Relaxed point defects in AgPt2Se4 (P2/m)

Each is one defect in a periodic cell, named by the atoms that it adds and removes. Nearby atoms may have rearranged, and its site needn't be the most stable one. Unless it was free, the lattice is the bulk crystal's, which may come from another functional.

One Ag vacancy (Ag7Pt16Se32, charge -1), loosely relaxed in r2SCAN:
55
Lattice="-3.2033 7.5014 6.4101 3.2033 7.5014 -6.4101 -13.135 0 0.2299" pbc="T T T"
Se 0.965 7.506 -5.057
Se -5.674 7.521 -4.898
Ag -3.145 7.466 -3.639
Pt -1.683 11.24 -3.156
Pt -8.275 3.81 -3.047
Pt -8.262 11.201 -3.045
Ag -0.047 7.535 -2.651
Ag -6.7 7.54 -2.517
Se -1.256 2.091 -1.417
Se -1.226 5.434 -1.419
Se -1.232 9.58 -1.417
Se -1.258 12.926 -1.429
Se -7.846 2.126 -1.311
Se -7.826 5.461 -1.292
Se -4.24 7.482 -1.283
Se -7.832 9.563 -1.283
Se -7.841 12.9 -1.311
Se -4.408 3.765 -1.237
Se -10.72 7.484 -1.239
Se -4.421 11.243 -1.238
Se -10.993 3.763 -1.103
Se -10.991 11.257 -1.099
Pt -3.296 1.894 0.044
Pt -3.277 9.416 0.045
Pt -6.576 3.764 0.1
Pt -3.26 5.582 0.067
Pt -6.578 11.24 0.109
Pt -3.286 13.094 0.059
Pt -9.887 1.926 0.178
Pt -13.132 3.727 0.237
Pt -9.861 5.593 0.197
Pt -9.878 9.404 0.178
Pt -13.135 11.274 0.233
Pt -9.875 13.088 0.196
Se -2.156 3.722 1.345
Se -2.155 11.257 1.341
Se -2.296 7.518 1.41
Se -5.331 2.066 1.514
Se -8.721 3.74 1.464
Se -5.312 5.403 1.518
Se -8.914 7.515 1.55
Se -5.317 9.573 1.526
Se -8.729 11.253 1.464
Se -5.322 12.911 1.511
Se -11.935 1.996 1.649
Se -11.941 12.996 1.638
Se -11.893 5.378 1.65
Se -11.899 9.61 1.653
Ag -6.387 7.465 2.744
Ag -12.929 7.473 2.868
Pt -4.88 11.256 3.256
Ag -3.395 7.53 3.769
Ag -9.995 7.534 3.923
Se -7.474 7.48 5.11
Se -14.032 7.49 5.232

One Pt vacancy (Ag8Pt15Se32, charge -2), loosely relaxed in r2SCAN:
55
Lattice="-3.2033 7.5014 6.4101 3.2033 7.5014 -6.4101 -13.135 0 0.2299" pbc="T T T"
Se 0.893 7.509 -5.005
Se -5.712 7.524 -4.843
Ag -3.186 7.459 -3.658
Ag -9.73 7.53 -3.543
Pt -1.684 3.751 -3.146
Ag -0.202 7.527 -2.641
Ag -6.817 7.669 -2.454
Se -1.222 2.101 -1.397
Se -1.203 5.417 -1.396
Se -1.276 9.585 -1.412
Se -7.947 9.703 -1.379
Se -1.262 12.93 -1.416
Se -7.78 2.097 -1.311
Se -7.779 5.428 -1.326
Se -4.268 7.461 -1.287
Se -4.449 11.257 -1.257
Se -7.893 12.976 -1.299
Se -4.39 3.763 -1.223
Se -10.828 7.496 -1.173
Se -10.979 3.75 -1.099
Se -10.996 11.261 -1.091
Pt -3.326 9.41 0.036
Pt -0.019 11.245 0.001
Pt -6.623 11.271 0.049
Pt -9.846 1.88 0.127
Pt -3.264 1.917 0.055
Pt -6.549 3.756 0.112
Pt -3.242 5.583 0.079
Pt -3.303 13.091 0.061
Pt -9.838 5.601 0.163
Pt -9.865 9.412 0.186
Pt -9.856 13.11 0.219
Pt -13.074 3.728 0.29
Se -2.181 11.237 1.334
Se -8.71 3.739 1.429
Se -2.11 3.744 1.374
Se -2.304 7.532 1.405
Se -8.71 11.252 1.447
Se -5.309 2.068 1.53
Se -5.293 5.415 1.526
Se -8.873 7.517 1.522
Se -5.364 9.585 1.512
Se -5.347 12.9 1.512
Se -11.809 2.023 1.644
Se -11.756 5.297 1.725
Se -11.93 9.569 1.668
Se -11.927 12.907 1.652
Ag -12.894 7.327 2.792
Ag -6.363 7.476 2.757
Pt -4.883 3.749 3.261
Pt -11.446 11.251 3.372
Ag -3.381 7.539 3.778
Ag -9.971 7.473 3.892
Se -7.461 7.498 5.121
Se -13.991 7.467 5.188

One Pt vacancy (Ag8Pt15Se32, charge -1, atomic moments summing to 0.7 μB), loosely relaxed in r2SCAN:
55
Lattice="-3.2033 7.5014 6.4101 3.2033 7.5014 -6.4101 -13.135 0 0.2299" pbc="T T T"
Se 0.897 7.512 -5.003
Se -5.703 7.521 -4.865
Ag -3.192 7.462 -3.659
Ag -9.711 7.563 -3.55
Pt -1.685 11.251 -3.146
Pt -8.254 3.75 -3.029
Ag -0.195 7.528 -2.637
Ag -6.804 7.656 -2.474
Se -1.23 2.097 -1.403
Se -1.219 5.421 -1.403
Se -1.264 9.591 -1.407
Se -7.923 9.692 -1.365
Se -1.253 12.933 -1.417
Se -7.792 2.084 -1.31
Se -7.784 5.431 -1.317
Se -4.266 7.479 -1.287
Se -7.892 12.905 -1.324
Se -4.398 3.757 -1.225
Se -10.821 7.476 -1.177
Se -4.443 11.26 -1.242
Se -10.987 3.755 -1.108
Se -11 11.26 -1.099
Pt -3.31 9.42 0.043
Pt -0.013 11.251 0.006
Pt -9.849 1.907 0.146
Pt -3.275 1.912 0.052
Pt -6.554 3.748 0.109
Pt -3.258 5.584 0.071
Pt -6.608 11.261 0.079
Pt -3.29 13.084 0.061
Pt -9.832 5.582 0.172
Pt -9.869 9.411 0.169
Pt -9.854 13.099 0.196
Pt -13.097 3.742 0.27
Se -2.167 11.243 1.342
Se -8.7 3.739 1.446
Se -2.13 3.74 1.356
Se -2.302 7.525 1.401
Se -5.311 2.068 1.531
Se -5.303 5.408 1.522
Se -8.882 7.517 1.52
Se -5.349 9.579 1.518
Se -8.724 11.245 1.452
Se -5.334 12.905 1.518
Se -11.81 2.096 1.669
Se -11.777 5.311 1.709
Se -11.912 9.571 1.662
Se -11.909 12.914 1.656
Ag -12.901 7.347 2.814
Ag -6.373 7.471 2.751
Pt -4.885 11.251 3.262
Ag -3.376 7.541 3.774
Ag -9.988 7.436 3.895
Se -7.464 7.483 5.118
Se -13.999 7.485 5.207

One Pt vacancy (Ag8Pt15Se32, charge -3, atomic moments summing to 0.7 μB), relaxed in r2SCAN:
55
Lattice="-3.2033 7.5014 6.4101 3.2033 7.5014 -6.4101 -13.135 0 0.2299" pbc="T T T"
Se 0.908 7.484 -5.017
Se -5.72 7.507 -4.899
Ag -3.349 7.374 -3.746
Ag -9.738 7.661 -3.583
Pt -1.685 11.2 -3.141
Pt -8.25 3.772 -3.017
Pt -8.242 11.262 -3.021
Ag -0.179 7.492 -2.653
Ag -6.782 7.508 -2.59
Se -1.22 2.051 -1.407
Se -1.25 5.413 -1.437
Se -1.245 9.549 -1.399
Se -1.26 12.892 -1.416
Se -11.103 4.009 -1.262
Se -7.796 5.434 -1.283
Se -4.258 7.462 -1.294
Se -7.82 9.598 -1.287
Se -7.802 12.962 -1.289
Se -7.973 2.168 -1.212
Se -4.415 3.708 -1.25
Se -10.798 7.479 -1.177
Se -4.434 11.238 -1.247
Se -10.996 11.231 -1.116
Pt -3.283 1.88 0.041
Pt -3.3 9.389 0.039
Pt -6.558 3.754 0.12
Pt -3.265 5.558 0.056
Pt -6.578 11.252 0.119
Pt -3.283 13.053 0.072
Pt -13.111 3.746 0.222
Pt -9.823 5.544 0.188
Pt -9.852 9.412 0.179
Pt -13.133 11.233 0.243
Pt -9.86 13.072 0.172
Se -2.134 3.701 1.338
Se -2.308 7.501 1.384
Se -2.153 11.213 1.361
Se -5.335 2.033 1.518
Se -8.599 3.892 1.546
Se -5.284 5.383 1.543
Se -5.331 9.539 1.525
Se -8.718 11.261 1.483
Se -5.312 12.884 1.538
Se -11.771 2.126 1.61
Se -11.863 5.387 1.633
Se -8.883 7.516 1.562
Se -11.913 12.932 1.637
Se -11.878 9.576 1.673
Ag -6.377 7.416 2.767
Ag -12.923 7.426 2.875
Pt -4.878 11.21 3.261
Ag -3.324 7.445 3.792
Ag -9.986 7.758 3.929
Se -14.06 7.382 5.143
Se -7.47 7.455 5.126

One Se vacancy (Ag8Pt16Se31, charge +2), loosely relaxed in r2SCAN:
55
Lattice="-3.2033 7.5014 6.4101 3.2033 7.5014 -6.4101 -13.135 0 0.2299" pbc="T T T"
Se 0.756 7.51 -5.013
Se -5.731 7.525 -4.796
Ag -9.911 7.49 -4.471
Ag -3.27 7.465 -3.808
Pt -8.271 3.733 -2.971
Pt -8.266 11.274 -2.972
Ag -0.538 7.497 -2.82
Ag -6.63 7.531 -2.346
Se -1.223 2.093 -1.401
Se -1.221 5.416 -1.41
Se -1.208 9.599 -1.412
Se -1.223 12.924 -1.415
Se -7.861 5.457 -1.283
Se -4.163 7.477 -1.33
Se -7.871 9.563 -1.281
Se -7.792 12.94 -1.253
Se -7.807 2.084 -1.246
Se -4.419 3.792 -1.235
Se -4.415 11.216 -1.239
Se -10.954 3.779 -1.075
Se -10.943 11.241 -1.069
Pt -3.297 1.924 0.01
Pt -3.249 9.401 0.032
Pt -3.28 13.076 0.02
Pt -6.567 3.782 0.136
Pt -3.248 5.585 0.064
Pt -6.554 11.219 0.126
Pt -9.824 1.934 0.23
Pt -13.109 3.76 0.247
Pt -9.846 5.559 0.24
Pt -9.845 9.469 0.242
Pt -13.103 11.253 0.242
Pt -9.797 13.078 0.252
Se -2.144 3.731 1.336
Se -2.143 11.249 1.322
Se -2.267 7.508 1.406
Se -5.312 2.106 1.514
Se -8.691 3.776 1.481
Se -5.285 5.431 1.529
Se -8.957 7.522 1.543
Se -5.271 9.552 1.526
Se -8.661 11.235 1.48
Se -5.295 12.882 1.516
Se -11.859 2.142 1.68
Se -11.874 5.435 1.665
Se -11.878 9.557 1.673
Se -11.845 12.853 1.68
Ag -6.418 7.483 2.683
Ag -12.954 7.465 2.958
Pt -4.85 3.759 3.259
Pt -4.852 11.239 3.265
Ag -3.394 7.538 3.742
Ag -9.967 7.539 3.932
Se -7.451 7.487 5.063
Se -14.02 7.488 5.328

One Se vacancy (Ag8Pt16Se31, charge +4), relaxed in r2SCAN:
55
Lattice="-3.2033 7.5014 6.4101 3.2033 7.5014 -6.4101 -13.135 0 0.2299" pbc="T T T"
Se 0.826 7.515 -5.01
Se -5.746 7.516 -4.845
Ag -9.838 7.451 -3.688
Ag -3.226 7.52 -3.727
Pt -1.634 11.258 -3.136
Pt -8.355 11.239 -2.983
Ag -0.049 7.543 -2.527
Ag -6.733 7.513 -2.415
Se -1.196 2.102 -1.447
Se -1.197 5.42 -1.441
Se -1.241 9.609 -1.399
Se -1.25 12.92 -1.396
Se -7.805 2.11 -1.294
Se -4.386 3.769 -1.257
Se -7.816 5.409 -1.293
Se -4.219 7.488 -1.322
Se -7.845 9.591 -1.279
Se -4.44 11.259 -1.265
Se -7.857 12.918 -1.285
Se -10.729 7.481 -1.18
Se -10.949 3.751 -1.096
Pt -3.26 1.914 0.002
Pt -3.254 5.589 0.038
Pt -3.316 9.41 0.022
Pt -0.069 11.258 0.036
Pt -3.32 13.102 0.034
Pt -6.546 3.751 0.113
Pt -6.587 11.246 0.097
Pt -9.846 1.903 0.191
Pt -13.114 3.743 0.221
Pt -9.841 5.575 0.219
Pt -9.833 9.374 0.184
Pt -9.828 13.12 0.225
Se -2.144 3.734 1.319
Se -2.29 11.257 1.347
Se -2.361 7.516 1.406
Se -8.751 11.236 1.427
Se -5.277 2.088 1.518
Se -8.699 3.728 1.475
Se -5.285 5.397 1.516
Se -5.335 9.575 1.498
Se -5.353 12.922 1.493
Se -8.968 7.5 1.574
Se -11.89 9.613 1.602
Se -11.89 12.868 1.612
Se -11.901 2.079 1.664
Se -11.904 5.382 1.668
Ag -6.456 7.458 2.629
Ag -13.026 7.504 2.719
Pt -4.795 11.258 3.189
Pt -11.468 11.251 3.375
Ag -3.251 7.513 3.865
Ag -9.914 7.511 4.031
Se -7.415 7.503 5.061
Se -13.926 7.469 5.224

One Se vacancy (Ag8Pt16Se31, charge -2), loosely relaxed in r2SCAN:
55
Lattice="-3.2033 7.5014 6.4101 3.2033 7.5014 -6.4101 -13.135 0 0.2299" pbc="T T T"
Se 0.895 7.507 -5.011
Se -5.644 7.648 -4.766
Ag -3.192 7.53 -3.684
Ag -9.714 7.406 -3.572
Pt -1.664 11.244 -3.135
Ag -0.186 7.53 -2.643
Ag -6.761 7.612 -2.451
Se -1.198 2.091 -1.455
Se -1.218 5.416 -1.454
Se -1.244 9.589 -1.388
Se -1.212 12.903 -1.387
Se -7.796 2.088 -1.29
Se -7.787 5.435 -1.325
Se -4.223 7.462 -1.293
Se -7.924 9.634 -1.302
Se -7.884 12.916 -1.317
Se -4.38 3.751 -1.228
Se -10.815 7.504 -1.204
Se -4.448 11.251 -1.241
Se -10.958 3.758 -1.146
Pt -3.25 1.913 0.042
Pt -6.554 3.759 0.107
Pt -3.247 5.577 0.075
Pt -3.326 9.413 0.051
Pt -6.623 11.252 0.095
Pt -3.309 13.084 0.065
Pt -9.835 1.933 0.171
Pt -13.109 3.751 0.202
Pt -9.821 5.597 0.167
Pt -9.907 9.422 0.166
Pt -9.863 13.069 0.154
Pt -13.144 11.198 0.27
Se -2.1 3.732 1.357
Se -2.302 7.525 1.396
Se -8.809 11.252 1.398
Se -2.273 11.256 1.396
Se -5.299 2.083 1.521
Se -8.699 3.781 1.46
Se -5.301 5.399 1.535
Se -5.379 9.555 1.507
Se -5.369 12.914 1.505
Se -11.89 2.072 1.629
Se -11.879 5.424 1.609
Se -8.85 7.467 1.556
Se -11.882 9.578 1.61
Se -11.865 12.854 1.572
Ag -6.391 7.41 2.775
Ag -12.937 7.497 2.875
Pt -4.841 11.245 3.208
Pt -11.508 3.767 3.356
Pt -11.434 11.238 3.364
Ag -3.367 7.485 3.776
Ag -9.963 7.482 3.897
Se -7.463 7.494 5.129
Se -13.993 7.477 5.253

One Se vacancy (Ag8Pt16Se31, charge -4), loosely relaxed in r2SCAN:
55
Lattice="-3.2033 7.5014 6.4101 3.2033 7.5014 -6.4101 -13.135 0 0.2299" pbc="T T T"
Se 0.997 7.565 -5.062
Se -5.654 7.459 -4.884
Ag -3.193 7.465 -3.575
Ag -9.654 7.512 -3.525
Pt -1.663 3.782 -3.135
Pt -1.697 11.246 -3.138
Ag -0.275 7.588 -2.81
Ag -6.784 7.428 -2.564
Se -1.291 5.568 -1.537
Se -1.202 12.942 -1.457
Se -7.713 2.105 -1.396
Se -1.183 2.158 -1.367
Se -7.827 9.541 -1.43
Se -1.221 9.605 -1.4
Se -7.791 12.894 -1.411
Se -7.822 5.376 -1.305
Se -4.41 3.753 -1.217
Se -10.855 7.455 -1.211
Se -4.342 7.525 -1.213
Se -10.997 11.243 -1.154
Se -4.383 11.267 -1.235
Se -11.068 3.611 -0.921
Pt -3.285 1.918 0.049
Pt -6.562 11.232 0.033
Pt -6.571 3.726 0.12
Pt -3.274 5.611 0.051
Pt -9.859 9.378 0.105
Pt -3.282 9.431 0.078
Pt -9.828 13.076 0.145
Pt -3.24 13.105 0.064
Pt -9.888 5.544 0.175
Pt -13.118 11.283 0.228
Pt -9.938 1.841 0.312
Pt -13.118 3.682 0.423
Se -2.154 3.772 1.37
Se -2.295 7.528 1.408
Se -8.701 11.207 1.377
Se -2.111 11.286 1.37
Se -8.761 3.706 1.485
Se -5.332 5.399 1.541
Se -8.85 7.489 1.454
Se -5.338 12.915 1.518
Se -5.371 2.06 1.571
Se -11.895 9.58 1.635
Se -5.332 9.612 1.556
Se -11.886 12.949 1.646
Se -11.944 5.397 1.683
Ag -6.351 7.484 2.743
Ag -12.918 7.504 2.985
Pt -11.543 3.729 3.315
Pt -11.409 11.263 3.335
Ag -3.394 7.609 3.764
Ag -9.876 7.547 3.852
Se -7.436 7.473 5.102
Se -14.079 7.501 5.325

One Se vacancy (Ag8Pt16Se31, charge +1, atomic moments summing to 0.7 μB), loosely relaxed in r2SCAN:
55
Lattice="-3.2033 7.5014 6.4101 3.2033 7.5014 -6.4101 -13.135 0 0.2299" pbc="T T T"
Se 0.764 7.507 -5.002
Se -5.736 7.526 -4.813
Ag -9.902 7.494 -4.449
Ag -3.275 7.467 -3.807
Pt -8.266 3.728 -2.976
Pt -8.265 11.28 -2.973
Ag -0.533 7.496 -2.811
Ag -6.643 7.533 -2.356
Se -1.221 2.092 -1.401
Se -1.221 5.416 -1.412
Se -1.21 9.596 -1.411
Se -1.217 12.925 -1.415
Se -7.861 5.453 -1.276
Se -4.175 7.484 -1.328
Se -7.874 9.57 -1.268
Se -7.806 2.087 -1.246
Se -4.41 3.784 -1.242
Se -4.417 11.225 -1.244
Se -7.798 12.939 -1.248
Se -10.957 3.787 -1.092
Se -10.952 11.238 -1.082
Pt -3.292 1.921 0.014
Pt -3.254 9.411 0.032
Pt -3.275 13.071 0.027
Pt -6.56 3.782 0.129
Pt -3.249 5.587 0.058
Pt -6.553 11.223 0.124
Pt -9.825 1.949 0.224
Pt -13.111 3.762 0.248
Pt -9.848 5.58 0.24
Pt -9.861 9.435 0.23
Pt -13.11 11.245 0.248
Pt -9.807 13.068 0.247
Se -2.148 3.734 1.34
Se -2.145 11.249 1.334
Se -2.27 7.512 1.398
Se -5.31 2.103 1.514
Se -8.673 3.762 1.505
Se -5.282 5.428 1.527
Se -8.941 7.519 1.535
Se -5.277 9.554 1.525
Se -8.649 11.252 1.508
Se -5.295 12.886 1.516
Se -11.854 2.149 1.677
Se -11.873 5.436 1.659
Se -11.88 9.552 1.669
Se -11.85 12.847 1.675
Ag -6.413 7.478 2.687
Ag -12.95 7.464 2.957
Pt -4.859 3.758 3.261
Pt -4.853 11.239 3.265
Ag -3.389 7.535 3.74
Ag -9.966 7.536 3.921
Se -7.45 7.481 5.071
Se -14.023 7.492 5.323

One Se vacancy (Ag8Pt16Se31, charge -1, atomic moments summing to 0.8 μB), loosely relaxed in r2SCAN:
55
Lattice="-3.2033 7.5014 6.4101 3.2033 7.5014 -6.4101 -13.135 0 0.2299" pbc="T T T"
Se 0.896 7.513 -5.015
Se -5.667 7.617 -4.801
Ag -3.185 7.501 -3.692
Ag -9.722 7.417 -3.555
Pt -1.651 11.244 -3.14
Ag -0.174 7.536 -2.641
Ag -6.768 7.593 -2.464
Se -1.225 2.08 -1.433
Se -1.224 5.42 -1.449
Se -1.231 9.594 -1.386
Se -1.22 12.911 -1.397
Se -7.805 2.089 -1.293
Se -7.802 5.432 -1.306
Se -4.228 7.47 -1.306
Se -7.908 9.633 -1.307
Se -7.875 12.918 -1.304
Se -4.395 3.757 -1.239
Se -10.809 7.503 -1.183
Se -4.435 11.252 -1.249
Se -10.969 3.754 -1.143
Pt -3.271 1.917 0.037
Pt -3.308 9.411 0.036
Pt -6.552 3.754 0.11
Pt -3.251 5.577 0.06
Pt -6.607 11.248 0.094
Pt -3.29 13.08 0.06
Pt -9.844 1.934 0.17
Pt -13.116 3.75 0.203
Pt -9.839 5.577 0.177
Pt -9.886 9.429 0.17
Pt -9.846 13.088 0.192
Pt -13.149 11.23 0.27
Se -2.116 3.737 1.345
Se -2.302 7.52 1.392
Se -8.782 11.249 1.414
Se -2.261 11.247 1.389
Se -5.297 2.078 1.524
Se -8.699 3.76 1.458
Se -5.286 5.403 1.526
Se -5.359 9.552 1.502
Se -5.341 12.906 1.499
Se -11.895 2.075 1.635
Se -11.897 5.425 1.615
Se -8.867 7.452 1.561
Se -11.879 9.598 1.6
Se -11.866 12.87 1.591
Ag -6.393 7.42 2.759
Ag -12.937 7.51 2.871
Pt -4.859 11.238 3.221
Pt -11.509 3.769 3.36
Pt -11.44 11.245 3.37
Ag -3.373 7.5 3.766
Ag -9.963 7.487 3.908
Se -7.456 7.488 5.124
Se -14.003 7.474 5.246

One interstitial Ag atom (Ag9Pt16Se32, charge +1), loosely relaxed in r2SCAN:
57
Lattice="-3.2033 7.5014 6.4101 3.2033 7.5014 -6.4101 -13.135 0 0.2299" pbc="T T T"
Se -5.675 7.521 -4.959
Se 0.902 7.525 -4.968
Ag -9.72 7.469 -3.57
Ag -2.956 7.462 -3.439
Pt -1.693 3.721 -3.109
Pt -1.692 11.29 -3.105
Ag -0.127 7.538 -2.569
Ag -6.682 7.539 -2.502
Se -1.259 2.076 -1.375
Se -1.252 5.425 -1.394
Se -1.251 9.605 -1.389
Se -1.245 12.956 -1.381
Se -7.836 2.146 -1.33
Se -7.802 5.442 -1.322
Se -7.805 9.596 -1.32
Se -7.828 12.893 -1.344
Se -4.403 3.768 -1.208
Se -10.791 7.489 -1.213
Se -4.258 7.495 -1.242
Se -4.399 11.261 -1.215
Se -10.996 3.767 -1.141
Se -10.992 11.257 -1.141
Pt 0.003 3.751 -0.004
Pt -9.871 1.929 0.121
Pt -3.277 1.931 0.087
Pt -6.567 3.778 0.117
Pt -9.842 5.587 0.147
Pt -3.271 5.59 0.096
Pt -9.853 9.422 0.127
Pt -3.282 9.431 0.075
Pt -6.562 11.237 0.11
Pt -9.851 13.082 0.136
Pt -3.257 13.083 0.102
Ag -6.562 14.998 0.116
Pt -13.127 11.262 0.229
Se -8.732 3.753 1.439
Se -2.135 3.755 1.365
Se -2.339 7.526 1.438
Se -8.726 11.246 1.434
Se -2.129 11.249 1.366
Se -5.319 5.419 1.544
Se -8.869 7.52 1.47
Se -5.321 9.572 1.545
Se -11.881 2.057 1.607
Se -5.299 2.122 1.569
Se -11.872 5.408 1.612
Se -11.872 9.588 1.619
Se -11.867 12.937 1.601
Se -5.29 12.868 1.556
Ag -6.441 7.476 2.725
Ag -12.997 7.474 2.789
Pt -11.438 3.724 3.33
Pt -11.436 11.292 3.336
Ag -10.163 7.547 3.672
Ag -3.405 7.544 3.796
Se -14.027 7.488 5.188
Se -7.452 7.492 5.183

One interstitial Ag atom (Ag9Pt16Se32, charge -1), loosely relaxed in r2SCAN:
57
Lattice="-3.2033 7.5014 6.4101 3.2033 7.5014 -6.4101 -13.135 0 0.2299" pbc="T T T"
Se 0.843 7.51 -5.142
Se -5.39 7.518 -5.026
Ag -8.047 7.568 -4.951
Ag -3.002 7.477 -3.678
Ag -10.245 7.421 -3.202
Pt -8.285 3.794 -2.977
Pt -8.294 11.228 -2.959
Ag -0.192 7.514 -2.766
Ag -6.581 7.559 -2.52
Se -1.194 5.423 -1.485
Se -1.207 9.58 -1.485
Se -1.229 12.918 -1.464
Se -1.238 2.091 -1.446
Se -7.588 2.165 -1.404
Se -4.176 7.479 -1.379
Se -7.605 12.874 -1.379
Se -4.402 3.804 -1.299
Se -7.825 5.486 -1.262
Se -7.83 9.548 -1.255
Se -4.393 11.203 -1.295
Se -10.977 3.693 -1.035
Se -10.987 11.314 -1.048
Se -11.036 7.485 -0.846
Pt -3.302 1.938 -0.024
Pt -0.043 3.754 0
Pt -3.25 5.604 0.009
Pt -3.269 9.386 -0.013
Pt -0.038 11.238 -0.015
Pt -3.274 13.055 -0.009
Pt -9.687 1.879 0.058
Pt -6.526 3.805 0.093
Pt -6.523 11.211 0.099
Pt -9.718 13.13 0.093
Pt -9.868 9.447 0.233
Pt -9.854 5.558 0.255
Se -2.209 3.777 1.31
Se -2.191 11.203 1.304
Se -8.682 3.691 1.444
Se -2.289 7.514 1.377
Se -8.695 11.31 1.442
Se -5.306 2.108 1.466
Se -5.28 5.45 1.496
Se -8.859 7.523 1.529
Se -5.286 9.54 1.504
Se -5.273 12.883 1.472
Se -11.901 5.337 1.69
Se -11.901 9.647 1.689
Se -12.387 12.855 1.892
Se -12.522 2.153 1.992
Ag -12.915 7.481 2.691
Ag -6.365 7.477 2.719
Pt -4.848 3.761 3.206
Pt -4.841 11.235 3.214
Ag -3.316 7.529 3.776
Ag -9.892 7.518 3.879
Se -13.883 7.492 5.103
Se -7.439 7.475 5.067

One interstitial Pt atom (Ag8Pt17Se32, charge +2), loosely relaxed in r2SCAN:
57
Lattice="-3.2033 7.5014 6.4101 3.2033 7.5014 -6.4101 -13.135 0 0.2299" pbc="T T T"
Se -5.542 7.422 -5.049
Se 0.882 7.571 -4.968
Ag -9.726 7.411 -3.613
Ag -2.937 7.614 -3.4
Pt -1.834 3.89 -3.154
Pt -1.61 11.367 -3.032
Ag -0.113 7.609 -2.55
Ag -6.619 7.46 -2.425
Se -1.331 2.175 -1.51
Se -1.278 5.496 -1.403
Se -7.845 9.532 -1.393
Se -7.917 12.814 -1.445
Se -7.76 5.343 -1.303
Se -10.784 7.418 -1.25
Se -1.239 9.653 -1.326
Se -4.383 11.296 -1.262
Se -1.211 13.022 -1.28
Se -10.935 3.685 -1.169
Se -4.411 3.846 -1.155
Se -4.241 7.545 -1.212
Se -7.67 2.001 -1.089
Se -11.042 11.206 -1.109
Pt 0 3.745 -0.1
Pt -6.6 11.218 -0.006
Pt -6.563 0.006 0.112
Pt -9.835 1.859 0.144
Pt -3.275 2.002 0.093
Pt -9.829 5.523 0.125
Pt -3.259 5.659 0.133
Pt -9.867 9.354 0.094
Pt -3.298 9.495 0.101
Pt -9.852 13.012 0.132
Pt -3.291 13.151 0.081
Pt -6.525 3.794 0.229
Pt -13.127 11.268 0.325
Se -2.084 3.806 1.335
Se -5.458 13.014 1.313
Se -8.883 7.47 1.438
Se -8.714 11.168 1.379
Se -2.189 11.329 1.397
Se -11.914 1.992 1.506
Se -8.744 3.718 1.484
Se -2.343 7.598 1.473
Se -5.369 9.669 1.528
Se -11.887 5.359 1.553
Se -5.282 5.48 1.619
Se -11.849 9.516 1.628
Se -5.209 2.2 1.671
Se -11.795 12.838 1.734
Ag -6.505 7.553 2.651
Ag -13.013 7.404 2.774
Pt -11.516 3.645 3.258
Pt -11.291 11.122 3.378
Ag -10.182 7.398 3.626
Ag -3.401 7.602 3.836
Se -14.007 7.442 5.191
Se -7.583 7.59 5.275

One interstitial Pt atom (Ag8Pt17Se32, charge +4), relaxed in r2SCAN:
57
Lattice="-3.2033 7.5014 6.4101 3.2033 7.5014 -6.4101 -13.135 0 0.2299" pbc="T T T"
Se 0.836 7.492 -5.028
Se -5.611 7.531 -4.872
Ag -3.125 7.457 -3.689
Ag -9.936 7.246 -3.5
Pt -8.833 11.244 -2.715
Ag -0.165 7.501 -2.64
Ag -6.674 7.714 -2.524
Se -7.494 2.08 -1.54
Se -7.507 5.457 -1.519
Se -1.254 9.587 -1.475
Se -1.249 12.906 -1.48
Se -1.27 2.072 -1.414
Se -4.277 3.74 -1.367
Se -1.264 5.411 -1.413
Se -4.227 7.519 -1.351
Se -4.422 11.253 -1.255
Se -10.457 3.758 -1.226
Se -7.822 9.591 -1.21
Se -7.817 12.924 -1.221
Se -10.742 7.43 -1.08
Se -10.834 11.284 -1.079
Pt -6.416 3.74 -0.072
Pt -0.029 11.241 -0.08
Pt -9.39 1.858 0.024
Pt -3.34 1.875 0.004
Pt -3.337 5.608 0.017
Pt -9.421 5.663 0.043
Pt -3.299 9.419 0.008
Pt -3.271 13.067 0.035
Pt -6.557 11.252 0.136
Pt -0.378 3.738 0.17
Pt -9.837 9.399 0.232
Pt -9.816 13.134 0.256
Pt -10.849 3.728 1.255
Se -2.146 11.226 1.295
Se -5.364 2.048 1.442
Se -2.504 3.744 1.431
Se -5.367 5.418 1.449
Se -2.398 7.515 1.381
Se -8.419 3.803 1.534
Se -8.868 7.515 1.548
Se -5.297 9.583 1.506
Se -8.718 11.253 1.535
Se -5.283 12.902 1.507
Se -11.943 9.576 1.59
Se -11.942 12.913 1.578
Se -12.511 5.369 1.943
Se -12.508 2.089 1.952
Ag -6.399 7.507 2.667
Ag -13.159 7.7 2.888
Pt -4.883 3.74 3.17
Pt -4.858 11.24 3.248
Pt -11.383 11.257 3.268
Ag -3.418 7.521 3.748
Ag -9.862 7.336 3.925
Se -7.402 7.437 5.064
Se -13.926 7.579 5.348
